Relaxed point defects in GdYO2 (P63/mmc)

Each is one defect in a periodic cell, named by the atoms that it adds and removes. Nearby atoms may have rearranged, and its site needn't be the most stable one. Unless it was free, the lattice is the bulk crystal's, which may come from another functional.

One interstitial C atom (CGd16O32Y16, net moment 1 μB), relaxed in r2SCAN with the lattice free:
65
Lattice="-7.1913 -6.2557 0 -14.3826 0 0 -7.1913 -12.5113 -13.059" pbc="T T T"
Y -12.585 -15.663 -12.725
O -25.052 -16.774 -12.072
O -14.5 -16.774 -12.072
O -19.776 -13.575 -12.053
O -12.585 -13.441 -12.073
O -21.57 -16.694 -12.047
O -17.982 -16.694 -12.047
O -16.182 -13.569 -12.05
O -8.987 -13.569 -12.05
Gd -23.363 -13.599 -9.82
Gd -19.776 -13.59 -9.82
Gd -16.188 -13.599 -9.82
Gd -12.585 -13.467 -9.82
Gd -17.864 -10.498 -9.82
Gd -7.305 -10.498 -9.82
Gd -14.36 -10.393 -9.82
Gd -10.809 -10.393 -9.82
C -19.776 -9.415 -9.821
O -12.585 -13.441 -7.567
O -21.691 -10.518 -7.568
O -17.861 -10.518 -7.568
O -14.379 -10.439 -7.592
O -10.79 -10.439 -7.592
O -16.178 -7.313 -7.59
O -12.585 -7.319 -7.587
O -8.991 -7.313 -7.59
Y -19.776 -9.407 -6.914
Y -16.181 -9.402 -6.527
Y -12.585 -9.397 -6.531
Y -8.988 -9.402 -6.527
Y -17.988 -6.269 -6.528
Y -14.387 -6.274 -6.525
Y -10.782 -6.274 -6.525
Y -7.181 -6.269 -6.528
O -19.776 -11.443 -5.576
O -18.013 -8.378 -5.57
O -7.156 -8.378 -5.57
O -23.393 -11.492 -5.495
O -16.159 -11.492 -5.495
O -12.585 -11.451 -5.467
O -14.378 -8.366 -5.48
O -10.791 -8.366 -5.48
Gd -21.549 -8.361 -3.339
Gd -18.003 -8.361 -3.339
Gd -16.18 -5.232 -3.29
Gd -12.585 -5.182 -3.346
Gd -8.989 -5.232 -3.29
Gd -14.357 -8.362 -3.242
Gd -10.812 -8.362 -3.242
Gd -5.393 -5.181 -3.235
O -16.159 -5.237 -1.086
O -12.585 -5.196 -1.114
O -9.01 -5.237 -1.086
O -14.378 -2.111 -1.101
O -10.791 -2.111 -1.101
O -19.776 -5.187 -1.005
O -7.156 -2.122 -1.01
O -3.63 -2.122 -1.01
Y -17.973 -6.274 -0.056
Y -14.373 -6.269 -0.053
Y -10.797 -6.269 -0.053
Y -7.196 -6.274 -0.056
Y -16.181 -3.147 -0.054
Y -8.988 -3.147 -0.054
Y -12.585 -3.141 -0.05
